Relaxed surfaces of Ni3Pt4Sc (I4/mmm)

Miller indices refer to the conventional cell with roughly a = 4.0 Å, c = 14.7 Å. A slab's termination, or an adsorbate's site, needn't be the most stable one. Unless it was free, the lattice is the bulk crystal's, which may come from another functional.

A (114) slab (12 Ni, 16 Pt and 4 Sc atoms, net moment 13.8 μB), relaxed in r2SCAN:
32
Lattice="5.5002 0 0 2.7501 9.2205 0 0 0 21.6258" pbc="T T F"
Sc 2.75 4.337 7.379
Pt 1.354 2.001 7.482
Pt 4.145 2.001 7.482
Ni 2.751 8.907 7.513
Ni 5.5 4.336 7.581
Pt 4.14 6.735 7.632
Pt 6.861 6.735 7.632
Ni 5.5 8.959 7.557
Pt 1.382 0.279 9.693
Pt 4.119 0.278 9.693
Sc 5.5 2.626 9.685
Ni 2.75 2.666 9.671
Pt 4.114 4.987 9.745
Pt 6.886 4.986 9.745
Ni 5.5 7.216 9.742
Ni 2.75 7.283 9.728
Sc 2.751 1.051 11.94
Pt 1.369 3.397 11.933
Pt 4.132 3.398 11.933
Ni 2.75 5.614 11.898
Ni 5.501 5.681 11.884
Pt 4.115 7.911 11.881
Pt 6.887 7.91 11.881
Ni 5.5 1.011 11.955
Pt 4.139 6.162 13.994
Pt 6.86 6.162 13.994
Ni 5.501 8.561 14.045
Pt 1.396 1.676 14.144
Pt 4.105 1.676 14.144
Ni 5.5 3.938 14.069
Ni 2.75 3.991 14.113
Sc 2.751 8.56 14.247

A (114) slab with H2O added as an adsorbate (2 H, 24 Ni, 1 O, 32 Pt and 8 Sc atoms, net moment 27.3 μB), relaxed in r2SCAN with the first 32 atoms held:
67
Lattice="2.7501 9.2205 0 -11.0004 0 0 0 0 21.6258" pbc="T T F"
Sc -8.251 4.337 6.129
Sc -2.751 4.337 6.129
Pt -9.646 2.001 6.232
Pt -6.855 2.001 6.232
Pt -4.146 2.001 6.232
Pt -1.355 2.001 6.232
Ni -5.501 4.336 6.331
Ni 0 4.336 6.331
Ni -8.25 8.907 6.263
Ni -2.75 8.907 6.263
Ni -5.5 8.959 6.307
Ni 0 8.959 6.307
Pt -6.86 6.735 6.382
Pt -4.139 6.735 6.382
Pt -1.36 6.735 6.382
Pt 1.361 6.735 6.382
Pt -9.619 0.279 8.443
Pt -6.882 0.278 8.443
Pt -4.119 0.279 8.443
Pt -1.382 0.278 8.443
Sc -5.501 2.626 8.435
Sc 0 2.626 8.435
Ni -8.251 2.666 8.421
Ni -2.75 2.666 8.421
Pt -6.887 4.987 8.495
Pt -4.115 4.986 8.495
Pt -1.386 4.987 8.495
Pt 1.386 4.986 8.495
Ni -5.501 7.216 8.492
Ni 0 7.216 8.492
Ni -8.25 7.283 8.478
Ni -2.75 7.283 8.478
Ni -2.746 5.614 10.634
Ni -5.515 5.68 10.627
Ni 0.013 5.681 10.63
Pt -6.884 7.9 10.626
Pt -4.106 7.907 10.641
Pt -1.389 7.909 10.639
Pt 1.386 7.903 10.628
Sc -8.254 1.043 10.688
Ni -5.499 0.996 10.713
Sc -2.746 1.048 10.685
Ni 0.002 1.006 10.707
Pt -9.63 3.39 10.684
Pt -6.868 3.387 10.682
Pt -4.133 3.4 10.68
Pt -1.367 3.401 10.684
Ni -8.248 5.607 10.656
Pt -4.137 6.142 12.732
Pt -6.855 6.154 12.749
Pt -1.366 6.153 12.739
Pt 1.357 6.156 12.747
Ni -5.496 3.929 12.818
Ni -0.003 3.933 12.819
Ni -5.513 8.561 12.779
Ni 0.001 8.555 12.788
Pt -9.602 1.669 12.9
Pt -6.898 1.671 12.891
Pt -4.103 1.671 12.885
Pt -1.394 1.671 12.892
Ni -8.249 3.984 12.864
Ni -2.753 3.982 12.863
Sc -8.247 8.554 12.99
Sc -2.749 8.552 13.128
O -3.199 8.283 15.294
H -3.519 7.373 15.386
H -3.952 8.854 15.508

A (114) slab with NH3 added as an adsorbate (3 H, 1 N, 24 Ni, 32 Pt and 8 Sc atoms, net moment 27.4 μB), relaxed in r2SCAN with the first 32 atoms held:
68
Lattice="2.7501 9.2205 0 -11.0004 0 0 0 0 21.6258" pbc="T T F"
Sc -8.251 4.337 6.129
Sc -2.751 4.337 6.129
Pt -9.646 2.001 6.232
Pt -6.855 2.001 6.232
Pt -4.146 2.001 6.232
Pt -1.355 2.001 6.232
Ni -5.501 4.336 6.331
Ni 0 4.336 6.331
Ni -8.25 8.907 6.263
Ni -2.75 8.907 6.263
Ni -5.5 8.959 6.307
Ni 0 8.959 6.307
Pt -6.86 6.735 6.382
Pt -4.139 6.735 6.382
Pt -1.36 6.735 6.382
Pt 1.361 6.735 6.382
Pt -9.619 0.279 8.443
Pt -6.882 0.278 8.443
Pt -4.119 0.279 8.443
Pt -1.382 0.278 8.443
Sc -5.501 2.626 8.435
Sc 0 2.626 8.435
Ni -8.251 2.666 8.421
Ni -2.75 2.666 8.421
Pt -6.887 4.987 8.495
Pt -4.115 4.986 8.495
Pt -1.386 4.987 8.495
Pt 1.386 4.986 8.495
Ni -5.501 7.216 8.492
Ni 0 7.216 8.492
Ni -8.25 7.283 8.478
Ni -2.75 7.283 8.478
Ni -2.749 5.611 10.639
Ni -5.501 5.677 10.632
Ni 0.009 5.677 10.631
Pt -6.883 7.901 10.628
Pt -4.107 7.905 10.636
Pt -1.388 7.906 10.638
Pt 1.387 7.902 10.627
Sc -8.251 1.043 10.687
Ni -5.497 0.994 10.712
Sc -2.745 1.045 10.687
Ni 0.003 1.005 10.706
Pt -9.63 3.39 10.683
Pt -6.867 3.392 10.681
Pt -4.131 3.393 10.679
Pt -1.367 3.395 10.684
Ni -8.249 5.608 10.651
Pt -4.139 6.148 12.736
Pt -1.358 6.144 12.734
Pt -6.858 6.154 12.748
Pt 1.361 6.155 12.748
Ni -5.495 3.929 12.816
Ni 0.004 3.929 12.819
Ni -5.502 8.557 12.787
Ni 0.005 8.558 12.784
Pt -9.6 1.668 12.898
Pt -6.895 1.67 12.887
Pt -4.099 1.671 12.887
Pt -1.393 1.668 12.897
Ni -8.248 3.983 12.864
Ni -2.754 3.98 12.861
Sc -8.248 8.554 12.985
Sc -2.748 8.548 13.139
N -2.741 8.351 15.43
H -2.864 7.379 15.698
H -1.867 8.679 15.827
H -3.494 8.89 15.846

A (114) slab with NH3 added as an adsorbate (3 H, 1 N, 24 Ni, 32 Pt and 8 Sc atoms, net moment 27 μB), relaxed in r2SCAN with the first 32 atoms held:
68
Lattice="2.7501 9.2205 0 -11.0004 0 0 0 0 21.6258" pbc="T T F"
Sc -8.251 4.337 6.129
Sc -2.751 4.337 6.129
Pt -9.646 2.001 6.232
Pt -6.855 2.001 6.232
Pt -4.146 2.001 6.232
Pt -1.355 2.001 6.232
Ni -5.501 4.336 6.331
Ni 0 4.336 6.331
Ni -8.25 8.907 6.263
Ni -2.75 8.907 6.263
Ni -5.5 8.959 6.307
Ni 0 8.959 6.307
Pt -6.86 6.735 6.382
Pt -4.139 6.735 6.382
Pt -1.36 6.735 6.382
Pt 1.361 6.735 6.382
Pt -9.619 0.279 8.443
Pt -6.882 0.278 8.443
Pt -4.119 0.279 8.443
Pt -1.382 0.278 8.443
Sc -5.501 2.626 8.435
Sc 0 2.626 8.435
Ni -8.251 2.666 8.421
Ni -2.75 2.666 8.421
Pt -6.887 4.987 8.495
Pt -4.115 4.986 8.495
Pt -1.386 4.987 8.495
Pt 1.386 4.986 8.495
Ni -5.501 7.216 8.492
Ni 0 7.216 8.492
Ni -8.25 7.283 8.478
Ni -2.75 7.283 8.478
Ni -8.253 5.61 10.644
Ni -2.747 5.612 10.645
Ni -5.5 5.709 10.612
Ni 0 5.675 10.637
Pt -6.883 7.896 10.622
Pt -4.114 7.894 10.618
Pt -1.382 7.906 10.628
Pt 1.385 7.909 10.632
Ni -5.498 1.01 10.709
Ni -0.002 1 10.71
Sc -8.245 1.053 10.684
Sc -2.755 1.059 10.684
Pt -9.63 3.391 10.677
Pt -6.848 3.422 10.73
Pt -4.152 3.425 10.733
Pt -1.373 3.395 10.679
Pt -6.882 6.172 12.74
Pt -4.123 6.171 12.74
Pt -1.348 6.152 12.747
Pt 1.352 6.157 12.748
Ni 0.004 3.924 12.819
Ni -5.505 8.546 12.795
Ni 0.003 8.552 12.793
Pt -6.904 1.639 12.886
Pt -4.094 1.642 12.887
Pt -9.607 1.663 12.892
Pt -1.387 1.666 12.892
Ni -8.292 3.983 12.854
Ni -2.714 3.982 12.859
Ni -5.499 3.92 12.994
Sc -8.245 8.54 12.996
Sc -2.755 8.536 12.99
N -5.509 3.936 15.003
H -5.524 4.894 15.339
H -6.329 3.454 15.359
H -4.682 3.475 15.372
